Relaxed point defects in Zn3Se2S (Cc)

Each is one defect in a periodic cell, named by the atoms that it adds and removes. Nearby atoms may have rearranged, and its site needn't be the most stable one. Unless it was free, the lattice is the bulk crystal's, which may come from another functional.

Si in place of one Zn atom (S8Se16SiZn23, charge +2), relaxed in HSE06:
48
Lattice="-5.6837 5.9117 6.4326 -5.6837 -5.9117 6.4326 7.9661 5.9117 6.4333" pbc="T T T"
Zn -1.078 -0.953 3.171
Si -1.12 2.904 3.276
S -2.141 1.129 4.005
Se 1.058 2.967 4.016
Zn -5.643 -5.076 6.44
Zn -2.241 -2.867 6.487
Zn -5.554 -0.901 6.529
Zn -2.239 0.975 6.513
Zn -5.708 3.031 6.526
Zn 4.62 4.912 6.499
Zn 1.089 3.031 6.582
Zn -2.141 4.881 6.587
S -3.351 -0.949 7.249
Se 0.043 0.976 7.311
Se -3.393 2.943 7.311
Se 3.415 2.934 7.257
S 6.832 4.944 7.28
S 0.048 4.961 7.316
Zn -3.405 -0.845 9.588
Zn -6.671 1.047 9.698
Zn 3.393 2.879 9.702
Zn 0.015 5.014 9.681
Zn -3.305 6.811 9.657
Zn 3.452 6.935 9.708
Zn -0.028 8.786 9.718
Zn 0.096 0.961 9.766
Zn -3.367 2.879 9.766
Se -7.865 -1.104 10.467
Se -1.148 -1.014 10.496
S -4.506 0.969 10.516
S 2.328 0.96 10.533
Se -7.935 2.991 10.478
Se -1.047 2.979 10.549
Se -4.512 4.909 10.515
Se 2.333 4.926 10.535
S -1.138 6.884 10.5
Se 2.29 8.892 10.524
Zn -1.165 6.838 12.845
Zn -4.546 0.925 12.874
Zn -1.22 3.029 12.974
Zn -4.45 4.912 12.959
Se -9.035 0.989 13.66
Se -2.244 0.974 13.725
Se -5.638 2.931 13.718
S -2.24 4.961 13.732
Se 1.136 6.911 13.717
Se 1.185 2.934 13.841
Zn -2.349 4.967 16.053

Si in place of one Zn atom (S8Se16SiZn23, charge +1, atomic moments summing to 0.6 μB), relaxed in HSE06:
48
Lattice="-5.6837 5.9117 6.4326 -5.6837 -5.9117 6.4326 7.9661 5.9117 6.4333" pbc="T T T"
Zn -1.134 -0.926 3.213
Si -1.084 2.809 3.276
S -2.303 0.975 4.093
Se 1.225 3.024 4.072
Zn -5.671 -5.019 6.431
Zn -2.259 -2.879 6.506
Zn -5.562 -0.923 6.5
Zn -2.278 0.929 6.489
Zn -5.707 3.051 6.524
Zn -2.161 4.894 6.548
Zn 4.639 4.93 6.513
Zn 1.133 3.043 6.56
S -3.37 -0.971 7.289
Se 0.029 1 7.29
Se -3.392 2.938 7.298
Se 3.453 2.938 7.279
S 0.038 4.958 7.296
S 6.845 4.966 7.302
Zn -3.358 -0.843 9.631
Zn -6.693 0.991 9.709
Zn 0.119 0.992 9.74
Zn -3.414 2.897 9.745
Zn 3.424 2.874 9.72
Zn -0.006 4.998 9.657
Zn -3.296 6.875 9.701
Zn 3.431 6.9 9.719
Zn -0.015 8.795 9.726
Se -7.882 -1.1 10.463
Se -1.086 -0.98 10.507
S -4.51 0.975 10.514
S 2.339 0.957 10.517
Se -7.912 2.962 10.497
Se -1.092 2.978 10.503
Se -4.527 4.94 10.506
Se 2.3 4.899 10.506
S -1.109 6.88 10.502
Se 2.297 8.895 10.517
Zn -4.547 0.928 12.87
Zn -1.197 3.039 12.935
Zn -1.144 6.835 12.851
Zn -4.458 4.932 12.951
Se -9.054 0.985 13.688
Se -2.246 0.993 13.72
Se -5.639 2.94 13.72
Se 1.17 2.968 13.714
S -2.243 4.961 13.72
Se 1.157 6.915 13.714
Zn -2.307 4.971 16.056

Si in place of one Zn atom (S8Se16SiZn23), relaxed in HSE06:
48
Lattice="-5.6837 5.9117 6.4326 -5.6837 -5.9117 6.4326 7.9661 5.9117 6.4333" pbc="T T T"
Si -0.449 1.704 2.821
Zn -1.107 -0.94 3.2
S -2.264 1.031 4.082
Se 1.168 3.002 4.085
Zn -2.193 4.951 6.396
Zn -2.289 -2.87 6.505
Zn -5.588 -0.92 6.535
Zn -2.293 0.984 6.466
Zn -5.697 3.025 6.514
Zn 4.618 4.92 6.507
Zn 1.083 3.049 6.57
S -3.376 -0.936 7.28
Se 0.01 0.992 7.303
Se 3.42 2.94 7.28
Se -3.383 2.984 7.31
S 6.827 4.94 7.254
S 0 4.968 7.304
Zn -3.434 -0.85 9.624
Zn 3.414 2.897 9.735
Zn 0.009 5.002 9.654
Zn -3.26 6.88 9.744
Zn 3.461 6.953 9.734
Zn -0.001 8.812 9.739
Zn -6.805 0.911 9.797
Zn 0.104 0.987 9.752
Zn -3.404 2.879 9.754
Se -7.827 -1.158 10.439
Se -1.14 -0.985 10.497
S -4.548 0.987 10.514
S 2.325 0.965 10.486
Se -7.925 2.986 10.499
Se -1.079 2.986 10.533
Se 2.313 4.937 10.522
S -1.073 6.885 10.528
Se 2.307 8.942 10.509
Se -4.486 4.915 10.557
Zn 2.278 0.909 12.819
Zn -4.565 0.919 12.868
Zn -1.133 6.832 12.881
Zn -1.207 3.051 12.975
Zn -4.444 4.923 12.996
Se -9.068 1.004 13.715
Se -2.261 0.991 13.727
Se -5.66 2.936 13.73
Se 1.156 2.964 13.726
S -2.24 4.971 13.762
Se 1.153 6.927 13.762
Zn -2.136 5.017 16.143

Cr in place of one Zn atom (CrS8Se16Zn23, charge +4, atomic moments summing to 1.9 μB), relaxed in r2SCAN:
48
Lattice="-5.6837 5.9117 6.4326 -5.6837 -5.9117 6.4326 7.9661 5.9117 6.4333" pbc="T T T"
Zn -1.125 -0.916 3.22
Zn -1.124 2.902 3.368
S -2.213 0.967 4.054
Se 1.193 2.97 4.079
Zn -5.658 -5.041 6.408
Zn -2.261 0.971 6.403
Zn -2.263 -2.943 6.486
Cr -5.564 -0.983 6.494
Zn 1.131 3.022 6.542
Zn -5.669 3.088 6.501
Zn -2.156 4.93 6.522
Zn 4.647 4.927 6.531
S -3.428 -0.973 7.249
Se 0.024 0.978 7.276
Se -3.371 2.944 7.284
Se 3.479 2.931 7.312
S 0.057 4.942 7.285
S 6.859 4.949 7.291
Zn -0.067 5.003 9.613
Zn -3.41 -0.919 9.715
Zn 0.091 0.969 9.748
Zn -3.32 6.898 9.742
Zn -6.685 0.94 9.793
Zn 3.431 2.803 9.757
Zn -3.425 2.874 9.753
Zn 3.559 6.958 9.757
Zn -0.032 8.799 9.752
Se -7.931 -0.997 10.502
Se -1.104 -0.994 10.505
S 2.3 0.945 10.501
S -4.494 0.966 10.522
Se -7.892 2.959 10.457
Se -1.086 2.973 10.481
Se -4.512 4.915 10.493
S -1.106 6.881 10.492
Se 2.31 8.892 10.484
Se 2.324 4.914 10.553
Zn -1.21 6.817 12.822
Zn -4.534 0.912 12.884
Zn -1.215 3.043 12.923
Zn -4.445 4.927 12.966
Se -9.069 0.984 13.718
Se -5.637 2.944 13.704
Se 1.202 3.008 13.689
S -2.242 4.948 13.728
Se 1.196 6.833 13.688
Se -2.215 0.994 13.751
Zn -2.262 4.992 16.086

Cr in place of one Zn atom (CrS8Se16Zn23, charge +2, atomic moments summing to 1.9 μB), loosely relaxed in r2SCAN:
48
Lattice="-5.6837 5.9117 6.4326 -5.6837 -5.9117 6.4326 7.9661 5.9117 6.4333" pbc="T T T"
Zn -1.106 -0.907 3.198
Zn -1.119 2.907 3.369
S -2.223 0.969 4.047
Se 1.191 2.97 4.073
Zn -5.643 -5.041 6.412
Zn -2.245 0.967 6.396
Cr -5.544 -0.984 6.479
Zn 1.132 3.016 6.523
Zn -5.638 3.093 6.486
Zn -2.161 4.924 6.535
Zn 4.641 4.926 6.516
S -3.417 -0.975 7.257
Se 0.024 0.983 7.293
Se -3.359 2.928 7.296
Se 3.469 2.921 7.293
S 0.053 4.936 7.311
S 6.849 4.952 7.285
Zn -0.089 4.995 9.642
Zn -3.416 -0.918 9.712
Zn 0.087 0.966 9.734
Zn 3.441 2.805 9.721
Zn -3.413 2.879 9.743
Zn -3.314 6.885 9.738
Zn 3.547 6.969 9.735
Zn -0.023 8.791 9.72
Zn -6.693 0.948 9.794
Se -7.897 2.972 10.449
Se -7.935 -0.995 10.518
Se -1.118 -1.002 10.503
S -4.501 0.964 10.524
S 2.293 0.96 10.515
Se -1.088 2.966 10.514
Se -4.507 4.911 10.505
Se 2.313 4.915 10.539
S -1.103 6.882 10.517
Se 2.293 8.891 10.5
Zn -1.194 6.793 12.842
Zn -4.554 0.918 12.884
Zn -7.93 2.971 12.892
Zn -1.208 3.064 12.934
Zn -4.464 4.922 12.942
Se -9.056 0.994 13.726
Se -2.227 1 13.739
Se -5.649 2.936 13.718
Se 1.218 3.022 13.694
Se 1.213 6.826 13.693
S -2.259 4.95 13.756
Zn -2.275 4.994 16.106

Cr in place of one Zn atom (CrS8Se16Zn23, atomic moments summing to 3.3 μB), loosely relaxed in r2SCAN:
48
Lattice="-5.6837 5.9117 6.4326 -5.6837 -5.9117 6.4326 7.9661 5.9117 6.4333" pbc="T T T"
Zn -1.143 -0.938 3.235
Zn -1.14 2.893 3.301
S -2.237 0.967 4.053
Se 1.172 2.997 4.082
Zn -2.273 0.912 6.403
Zn -2.288 -2.876 6.533
Zn -5.578 -0.933 6.518
Zn -5.687 2.992 6.509
Zn 1.126 3.049 6.522
Zn -2.192 4.921 6.54
Zn 4.676 4.914 6.513
S -3.373 -0.952 7.293
Se 0.024 0.994 7.25
Se -3.37 2.914 7.286
Se 3.453 2.939 7.274
S 6.877 4.879 7.316
S 0.026 4.958 7.299
Zn -3.405 -0.911 9.648
Zn 0.05 0.986 9.682
Zn -3.418 2.877 9.733
Zn 3.391 2.885 9.714
Zn 0.004 5.002 9.656
Zn 3.519 6.901 9.719
Zn 0.004 8.776 9.736
Zn -6.73 0.979 9.756
Zn -3.307 6.904 9.813
S 2.262 0.964 10.405
Se -7.949 -0.991 10.526
Se -1.103 -1.003 10.497
S -4.515 0.963 10.511
Se -7.944 2.962 10.521
Se -1.098 2.985 10.495
Se -4.52 4.906 10.52
Se 2.309 4.93 10.503
S -1.094 6.873 10.536
Se 2.322 8.884 10.495
Cr 2.302 0.901 12.826
Zn -4.524 0.904 12.863
Zn -1.11 3.038 12.942
Zn -1.135 6.822 12.887
Zn -4.454 4.906 12.962
Se -2.215 0.992 13.71
Se -5.644 2.91 13.724
Se 1.212 2.998 13.725
S -2.238 4.932 13.714
Se 1.159 6.911 13.748
Se -9.053 0.998 13.809
Zn -2.277 4.99 16.064

Cr in place of one Zn atom (CrS8Se16Zn23, charge -2, atomic moments summing to 3.2 μB), relaxed in r2SCAN:
48
Lattice="-5.6837 5.9117 6.4326 -5.6837 -5.9117 6.4326 7.9661 5.9117 6.4333" pbc="T T T"
Zn -1.152 -0.935 3.234
Zn -1.158 2.892 3.291
S -2.246 0.964 4.081
Se 1.17 2.978 4.07
Zn -2.293 0.906 6.426
Zn -5.6 -1.011 6.543
Zn -5.707 3.046 6.537
Zn 1.122 3.036 6.512
Zn 4.667 4.933 6.52
Zn -2.284 -2.906 6.56
Zn -2.18 4.952 6.556
S -3.379 -0.969 7.304
Se 0.011 0.993 7.259
Se -3.371 2.928 7.293
Se 3.443 2.94 7.254
S 0.045 4.948 7.302
S 6.806 4.867 7.359
Zn -3.397 -0.922 9.655
Zn -6.732 0.983 9.744
Zn 0.117 0.996 9.71
Zn -3.416 2.875 9.739
Zn 3.417 2.884 9.698
Zn 0.013 4.999 9.658
Zn -3.293 6.9 9.728
Zn 3.51 6.906 9.736
Zn 0.015 8.787 9.74
S 2.322 0.974 10.361
Se -7.932 -0.99 10.536
Se -1.089 -0.985 10.499
S -4.512 0.957 10.515
Se -7.93 2.968 10.541
Se -1.093 2.979 10.5
Se -4.515 4.918 10.51
Se 2.317 4.919 10.512
S -1.085 6.878 10.524
Se 2.329 8.904 10.511
Cr 2.205 0.851 12.762
Zn -4.524 0.906 12.872
Zn -4.447 4.925 12.949
Zn -1.121 6.831 12.878
Zn -1.112 3.054 12.955
Se -2.229 1.005 13.722
Se -5.625 2.928 13.724
Se 1.157 2.966 13.748
S -2.242 4.95 13.701
Se 1.176 6.899 13.733
Se -9.052 0.992 13.753
Zn -2.252 5.008 16.056

Cr in place of one Zn atom (CrS8Se16Zn23, charge -1, atomic moments summing to 3.8 μB), relaxed in r2SCAN:
48
Lattice="-5.6837 5.9117 6.4326 -5.6837 -5.9117 6.4326 7.9661 5.9117 6.4333" pbc="T T T"
Zn -1.157 -0.939 3.231
Zn -1.165 2.902 3.288
S -2.247 0.966 4.074
Se 1.167 2.975 4.068
Zn -2.298 0.907 6.419
Zn -5.607 -1.017 6.546
Zn 1.123 3.03 6.509
Zn -5.706 3.051 6.538
Zn 4.661 4.927 6.524
Zn -2.281 -2.902 6.564
Zn -2.178 4.953 6.559
Se 0.005 0.991 7.249
S -3.384 -0.966 7.303
Se -3.372 2.929 7.29
Se 3.442 2.936 7.251
S 0.05 4.944 7.304
S 6.804 4.871 7.354
Zn -3.404 -0.925 9.656
Zn -6.734 0.984 9.746
Zn 0.115 0.99 9.697
Zn -3.415 2.881 9.734
Zn 3.415 2.881 9.696
Zn 0.01 4.996 9.662
Zn -3.284 6.899 9.735
Zn 3.508 6.903 9.733
Zn 0.017 8.792 9.74
S 2.314 0.977 10.363
Se -7.94 -0.982 10.538
Se -1.096 -0.985 10.498
S -4.512 0.961 10.513
Se -7.933 2.965 10.545
Se -1.093 2.974 10.497
Se -4.516 4.92 10.509
Se 2.316 4.918 10.512
S -1.075 6.88 10.53
Se 2.329 8.901 10.512
Cr 2.239 0.85 12.771
Zn -4.53 0.907 12.872
Zn -4.444 4.927 12.949
Zn -1.115 6.83 12.885
Zn -1.112 3.052 12.954
Se -2.234 1.003 13.719
Se -5.621 2.931 13.725
Se 1.157 2.959 13.747
S -2.239 4.95 13.701
Se 1.184 6.9 13.736
Se -9.029 0.994 13.765
Zn -2.264 5.012 16.058

Cr in place of one Zn atom (CrS8Se16Zn23, charge +1, atomic moments summing to 2.6 μB), loosely relaxed in r2SCAN:
48
Lattice="-5.6837 5.9117 6.4326 -5.6837 -5.9117 6.4326 7.9661 5.9117 6.4333" pbc="T T T"
Zn -1.105 -0.989 3.187
Cr -1.225 2.873 3.357
Se 1.122 3.007 4.03
S -2.227 0.884 4.067
Zn -5.679 -5.033 6.437
Zn -2.263 -2.869 6.509
Zn -5.586 -0.944 6.539
Zn -2.258 0.904 6.467
Zn -5.68 3.037 6.505
Zn 1.11 3.038 6.536
Zn -2.162 4.926 6.541
Zn 4.636 4.92 6.514
S -3.381 -0.969 7.293
Se 0.041 0.989 7.293
Se -3.356 2.931 7.271
Se 3.431 2.929 7.266
S 6.849 4.932 7.281
S 0.036 4.957 7.296
Zn -3.402 -0.861 9.638
Zn 0.095 0.967 9.743
Zn -6.684 1.087 9.706
Zn -3.377 2.892 9.726
Zn 3.385 2.874 9.714
Zn -0.004 5.009 9.659
Zn -3.321 6.881 9.707
Zn 3.484 6.884 9.731
Zn 0.007 8.783 9.725
Se -1.116 -1.012 10.504
Se -7.878 -0.919 10.477
S -4.502 0.997 10.508
S 2.311 0.957 10.521
Se -7.95 2.985 10.5
Se -1.062 2.978 10.524
Se -4.506 4.912 10.502
Se 2.298 4.907 10.53
S -1.12 6.888 10.502
Se 2.335 8.894 10.497
Zn -4.547 0.923 12.861
Zn -1.141 6.831 12.854
Zn -1.165 3.032 12.962
Zn -4.441 4.919 12.951
Se -9.061 1 13.698
Se -2.242 0.988 13.727
Se -5.637 2.934 13.716
S -2.233 4.953 13.725
Se 1.161 6.932 13.711
Se 1.195 2.938 13.778
Zn -2.278 4.997 16.064

Cr in place of one Zn atom (CrS8Se16Zn23, charge +2, atomic moments summing to 1.9 μB), relaxed in HSE06:
48
Lattice="-5.6837 5.9117 6.4326 -5.6837 -5.9117 6.4326 7.9661 5.9117 6.4333" pbc="T T T"
Zn -1.1 -0.912 3.198
Zn -1.122 2.915 3.365
S -2.223 0.969 4.041
Se 1.187 2.962 4.076
Zn -5.642 -5.032 6.409
Zn -2.25 0.976 6.39
Zn -2.257 -2.945 6.46
Cr -5.537 -0.994 6.48
Zn 1.132 3.011 6.525
Zn -5.646 3.076 6.495
Zn -2.154 4.922 6.541
Zn 4.65 4.926 6.507
S -3.424 -0.968 7.259
Se 0.017 0.976 7.289
Se -3.365 2.932 7.298
Se 3.467 2.932 7.302
S 0.067 4.943 7.308
S 6.86 4.953 7.283
Zn -0.092 4.987 9.636
Zn -3.422 -0.923 9.72
Zn 0.087 0.972 9.728
Zn 3.446 2.804 9.733
Zn -3.411 2.884 9.743
Zn -3.31 6.882 9.735
Zn 3.542 6.974 9.742
Zn -0.024 8.793 9.724
Zn -6.696 0.946 9.792
Se -7.941 -0.991 10.521
Se -1.12 -0.996 10.496
S -4.499 0.967 10.52
S 2.294 0.958 10.512
Se -7.895 2.971 10.453
Se -1.09 2.962 10.515
Se -4.508 4.917 10.505
S -1.099 6.878 10.516
Se 2.291 8.895 10.508
Se 2.309 4.918 10.552
Zn -1.195 6.803 12.843
Zn -4.545 0.929 12.883
Zn -1.204 3.057 12.933
Zn -4.463 4.922 12.94
Se -9.061 0.987 13.724
Se -2.224 0.991 13.744
Se -5.658 2.942 13.719
Se 1.224 3.037 13.687
S -2.251 4.95 13.748
Se 1.215 6.796 13.688
Zn -2.279 4.993 16.099

Cr in place of one Zn atom (CrS8Se16Zn23, charge +1, atomic moments summing to 2.6 μB), relaxed in HSE06:
48
Lattice="-5.6837 5.9117 6.4326 -5.6837 -5.9117 6.4326 7.9661 5.9117 6.4333" pbc="T T T"
Zn -1.119 -0.914 3.214
Zn -1.125 2.874 3.319
S -2.237 0.96 4.067
Se 1.185 2.966 4.072
Zn -5.643 -5.083 6.4
Zn -2.27 0.949 6.417
Zn -2.288 -2.898 6.496
Zn 1.133 3.015 6.52
Zn -5.642 3.116 6.487
Zn -2.136 4.929 6.514
Zn 4.633 4.923 6.511
Cr -5.644 -1.006 6.568
S -3.443 -0.95 7.259
Se 0.021 0.976 7.286
Se 3.455 2.93 7.31
Se -3.353 2.953 7.288
S 0.067 4.944 7.313
S 6.841 4.946 7.295
Zn -3.428 -0.917 9.679
Zn 0.097 0.969 9.727
Zn -3.408 2.887 9.733
Zn -0.037 4.988 9.657
Zn -3.305 6.886 9.729
Zn -0.009 8.796 9.726
Zn -6.703 0.987 9.752
Zn 3.42 2.844 9.753
Zn 3.519 6.93 9.758
Se -7.908 -0.993 10.49
Se -1.125 -0.996 10.496
S 2.311 0.94 10.497
S -4.505 0.972 10.517
Se -7.914 2.98 10.487
Se -1.089 2.961 10.507
Se -4.51 4.919 10.504
S -1.095 6.88 10.513
Se 2.311 8.908 10.493
Se 2.309 4.918 10.579
Zn -4.552 0.931 12.878
Zn -1.163 3.015 12.938
Zn -4.438 4.924 12.945
Zn -1.144 6.83 12.854
Se -9.052 0.979 13.716
Se -2.246 0.983 13.75
Se -5.662 2.948 13.717
Se 1.21 2.852 13.689
S -2.215 4.945 13.717
Se 1.228 6.961 13.683
Zn -2.247 4.991 16.066

Cr in place of one Zn atom (CrS8Se16Zn23, atomic moments summing to 3.3 μB), relaxed in HSE06:
48
Lattice="-5.6837 5.9117 6.4326 -5.6837 -5.9117 6.4326 7.9661 5.9117 6.4333" pbc="T T T"
Zn -1.145 -0.92 3.238
Zn -1.148 2.852 3.281
S -2.265 0.952 4.095
Se 1.166 2.968 4.076
Zn -5.675 -5.035 6.423
Zn -2.266 -2.884 6.539
Cr -5.504 -0.996 6.492
Zn -2.262 0.917 6.458
Zn 1.138 3.022 6.517
Zn -5.678 3.074 6.507
Zn -2.181 4.922 6.476
Zn 4.657 4.923 6.552
Se 0.045 0.984 7.295
Se -3.365 2.941 7.283
Se 3.455 2.926 7.295
S 0.023 4.945 7.253
S 6.864 4.947 7.32
S -3.298 -0.963 7.399
Zn -0.075 4.995 9.591
Zn -3.382 -0.918 9.74
Zn -6.725 1.001 9.709
Zn 0.104 0.982 9.738
Zn -3.421 2.877 9.728
Zn 3.388 2.883 9.74
Zn -3.323 6.897 9.726
Zn 3.488 6.889 9.744
Zn 0.004 8.79 9.736
Se -7.919 -0.996 10.466
Se -1.077 -0.995 10.545
S 2.318 0.949 10.504
S -4.522 0.97 10.515
Se -7.942 2.98 10.52
Se -1.107 2.969 10.494
Se -4.521 4.918 10.507
Se 2.213 4.92 10.453
S -1.114 6.881 10.498
Se 2.322 8.901 10.499
Zn -4.542 0.921 12.87
Zn -1.118 3.019 12.939
Zn -4.427 4.924 12.949
Zn -1.109 6.835 12.856
Se -9.059 0.981 13.713
Se -2.24 0.992 13.729
Se -5.628 2.937 13.726
Se 1.198 2.875 13.7
S -2.21 4.946 13.706
Se 1.202 6.95 13.69
Zn -2.258 4.993 16.057

Cr in place of one Zn atom (CrS8Se16Zn23, charge -1, atomic moments summing to 3.9 μB), relaxed in HSE06:
48
Lattice="-5.6837 5.9117 6.4326 -5.6837 -5.9117 6.4326 7.9661 5.9117 6.4333" pbc="T T T"
Zn -1.153 -0.925 3.23
Zn -1.167 2.847 3.273
S -2.26 0.947 4.099
Se 1.163 2.98 4.058
Zn -2.256 -2.875 6.536
Zn -2.252 0.906 6.455
Zn -5.719 3.016 6.526
Zn 1.138 3.047 6.499
Zn -2.21 4.922 6.495
Zn 4.668 4.922 6.544
Cr -5.48 -0.988 6.571
Se 0.066 1.005 7.293
Se -3.382 2.926 7.281
Se 3.442 2.936 7.273
S 0.003 4.947 7.255
S 6.872 4.948 7.312
S -3.218 -0.965 7.365
Zn 0.017 4.998 9.615
Zn -3.382 -0.918 9.661
Zn -6.742 1.001 9.701
Zn 0.112 0.99 9.741
Zn -3.415 2.872 9.725
Zn 3.391 2.906 9.728
Zn -3.316 6.904 9.726
Zn 3.495 6.859 9.729
Zn 0.015 8.785 9.737
Se -7.929 -0.997 10.487
Se -1.073 -0.996 10.534
S -4.522 0.959 10.497
S 2.323 0.963 10.513
Se -7.939 2.979 10.526
Se -1.099 2.983 10.49
Se -4.519 4.918 10.506
Se 2.277 4.917 10.458
S -1.105 6.871 10.493
Se 2.332 8.882 10.505
Zn -4.54 0.899 12.849
Zn 2.254 0.938 12.881
Zn -1.13 3.016 12.944
Zn -1.121 6.839 12.862
Zn -4.438 4.924 12.954
Se -9.072 0.993 13.716
Se -2.251 0.982 13.704
Se -5.61 2.916 13.721
Se 1.14 2.895 13.735
S -2.229 4.946 13.714
Se 1.134 6.943 13.727
Zn -2.267 4.993 16.073

Cr in place of one Zn atom (CrS8Se16Zn23, charge +4, atomic moments summing to 1.9 μB), relaxed in HSE06:
48
Lattice="-5.6837 5.9117 6.4326 -5.6837 -5.9117 6.4326 7.9661 5.9117 6.4333" pbc="T T T"
Zn -1.118 -0.915 3.218
Zn -1.125 2.912 3.367
S -2.214 0.969 4.043
Se 1.192 2.962 4.086
Zn -5.654 -5.041 6.41
Zn -2.261 0.981 6.392
Zn -2.278 -2.946 6.487
Cr -5.558 -0.996 6.498
Zn -5.674 3.073 6.509
Zn -2.142 4.929 6.518
Zn 4.648 4.924 6.528
Zn 1.129 3.023 6.55
S -3.433 -0.963 7.248
Se 0.021 0.971 7.273
Se 3.48 2.932 7.317
Se -3.374 2.952 7.282
S 6.865 4.948 7.289
S 0.068 4.952 7.293
Zn -0.071 4.995 9.619
Zn -3.417 -0.923 9.722
Zn 0.091 0.971 9.747
Zn -3.312 6.898 9.742
Zn -6.687 0.939 9.795
Zn 3.437 2.8 9.761
Zn -3.427 2.879 9.754
Zn 3.553 6.966 9.751
Zn -0.034 8.8 9.752
Se -7.94 -0.993 10.5
Se -1.105 -0.99 10.501
S 2.3 0.946 10.504
S -4.492 0.967 10.52
Se -7.889 2.961 10.459
Se -1.091 2.966 10.481
Se -4.509 4.923 10.492
S -1.1 6.879 10.491
Se 2.306 8.894 10.49
Se 2.326 4.918 10.559
Zn -1.206 6.816 12.822
Zn -4.531 0.923 12.881
Zn -1.214 3.042 12.922
Zn -4.444 4.926 12.968
Se -9.068 0.971 13.715
Se -2.212 0.988 13.746
Se -5.648 2.95 13.701
Se 1.201 3.009 13.689
S -2.238 4.95 13.724
Se 1.2 6.813 13.688
Zn -2.271 4.995 16.081

Cr in place of one Zn atom (CrS8Se16Zn23, charge -2, atomic moments summing to 3.3 μB), loosely relaxed in HSE06:
48
Lattice="-5.6837 5.9117 6.4326 -5.6837 -5.9117 6.4326 7.9661 5.9117 6.4333" pbc="T T T"
Zn -1.151 -0.925 3.225
Zn -1.168 2.845 3.282
S -2.258 0.944 4.095
Se 1.163 2.979 4.06
Zn -2.246 0.918 6.446
Zn -2.256 -2.876 6.531
Zn -5.717 3.03 6.524
Zn 1.13 3.049 6.499
Zn -2.197 4.92 6.498
Zn 4.661 4.918 6.533
Cr -5.496 -0.995 6.596
S -3.214 -0.957 7.35
Se 0.066 1 7.288
Se -3.382 2.931 7.281
Se 3.434 2.938 7.279
S 0.014 4.952 7.27
S 6.862 4.951 7.306
Zn 0.021 4.993 9.631
Zn -3.384 -0.92 9.651
Zn -6.737 1.001 9.702
Zn 0.116 0.992 9.737
Zn -3.419 2.871 9.726
Zn 3.39 2.904 9.731
Zn -3.31 6.905 9.722
Zn 3.496 6.865 9.729
Zn 0.011 8.782 9.738
Se -7.922 -0.995 10.491
Se -1.077 -0.992 10.524
S -4.518 0.953 10.495
S 2.324 0.958 10.51
Se -7.938 2.978 10.522
Se -1.105 2.979 10.497
Se -4.516 4.923 10.498
Se 2.289 4.918 10.459
S -1.104 6.868 10.499
Se 2.329 8.889 10.504
Zn -4.542 0.902 12.845
Zn 2.262 0.925 12.874
Zn -1.14 3.015 12.95
Zn -4.433 4.921 12.948
Zn -1.124 6.843 12.864
Se -9.066 0.989 13.71
Se -2.255 0.975 13.708
Se -5.615 2.919 13.723
Se 1.126 2.866 13.743
S -2.228 4.951 13.716
Se 1.128 6.965 13.732
Zn -2.26 4.994 16.074

Co in place of one Zn atom (CoS8Se16Zn23, charge +1, atomic moments summing to 2 μB), loosely relaxed in r2SCAN:
48
Lattice="-5.6837 5.9117 6.4326 -5.6837 -5.9117 6.4326 7.9661 5.9117 6.4333" pbc="T T T"
Zn -1.13 -0.897 3.206
Zn -1.145 2.86 3.305
S -2.243 0.96 4.088
Se 1.179 2.98 4.068
Zn -2.283 -2.876 6.5
Zn -5.591 -0.983 6.525
Zn -2.267 0.912 6.45
Zn -5.699 3.033 6.522
Zn 1.12 3.042 6.524
Zn -2.188 4.914 6.501
Zn 4.643 4.938 6.53
S -3.373 -0.97 7.293
Se 0.047 0.996 7.303
Se -3.367 2.928 7.292
Se 3.454 2.931 7.289
S 0.018 4.951 7.291
S 6.88 4.985 7.268
Zn -3.398 -0.915 9.649
Zn -6.72 0.989 9.726
Zn -3.417 2.878 9.745
Zn 3.406 2.876 9.744
Zn -0.002 4.997 9.651
Zn -3.328 6.899 9.734
Zn -0.007 8.78 9.732
Zn 0.106 0.983 9.76
Zn 3.504 6.896 9.753
Se -7.912 -1 10.483
Se -1.095 -0.999 10.511
S -4.509 0.96 10.504
Se -7.909 2.992 10.48
Se -1.087 2.977 10.511
Se -4.514 4.92 10.508
Se 2.303 4.913 10.507
S -1.115 6.873 10.495
Se 2.313 8.891 10.504
S 2.327 0.956 10.551
Co 2.292 0.91 12.846
Zn -4.552 0.904 12.857
Zn -1.147 6.821 12.858
Zn -1.147 3.033 12.964
Zn -4.454 4.919 12.963
Se -9.088 0.991 13.693
Se -2.25 0.999 13.734
Se -5.647 2.92 13.714
Se 1.204 2.901 13.704
S -2.239 4.946 13.733
Se 1.16 6.906 13.714
Zn -2.259 4.986 16.088

Co in place of one Zn atom (CoS8Se16Zn23, charge +3, atomic moments summing to 1.9 μB), loosely relaxed in r2SCAN:
48
Lattice="-5.6837 5.9117 6.4326 -5.6837 -5.9117 6.4326 7.9661 5.9117 6.4333" pbc="T T T"
Zn -1.133 -0.911 3.216
Zn -1.122 2.885 3.315
S -2.225 0.973 4.056
Se 1.191 2.965 4.07
Zn -2.293 0.932 6.415
Zn -2.299 -2.903 6.494
Co -5.572 -0.983 6.513
Zn 1.118 3.014 6.534
Zn -5.688 3.077 6.523
Zn -2.15 4.926 6.514
Zn 4.637 4.929 6.532
S -3.451 -0.973 7.27
Se 0.014 0.976 7.284
Se -3.362 2.943 7.281
Se 3.466 2.931 7.306
S 0.059 4.939 7.301
S 6.85 4.953 7.294
Zn -0.029 4.991 9.647
Zn -3.416 -0.921 9.676
Zn 0.093 0.965 9.743
Zn -3.42 2.883 9.741
Zn -3.309 6.888 9.73
Zn -0.021 8.798 9.739
Zn -6.678 0.953 9.755
Zn 3.405 2.842 9.762
Zn 3.523 6.935 9.773
Se -7.917 -1 10.483
Se -1.114 -0.998 10.509
S 2.305 0.949 10.501
S -4.49 0.969 10.521
Se -7.898 2.959 10.459
Se -1.081 2.965 10.505
Se -4.51 4.916 10.498
S -1.094 6.879 10.503
Se 2.314 8.905 10.5
Se 2.311 4.919 10.572
Zn 2.293 0.878 12.848
Zn -1.153 6.817 12.846
Zn -4.557 0.924 12.882
Zn -1.157 3.034 12.954
Zn -4.444 4.928 12.954
Se -9.059 0.982 13.711
Se -5.652 2.951 13.71
Se 1.25 2.973 13.66
S -2.225 4.943 13.723
Se 1.23 6.869 13.666
Se -2.234 0.994 13.755
Zn -2.257 4.999 16.076
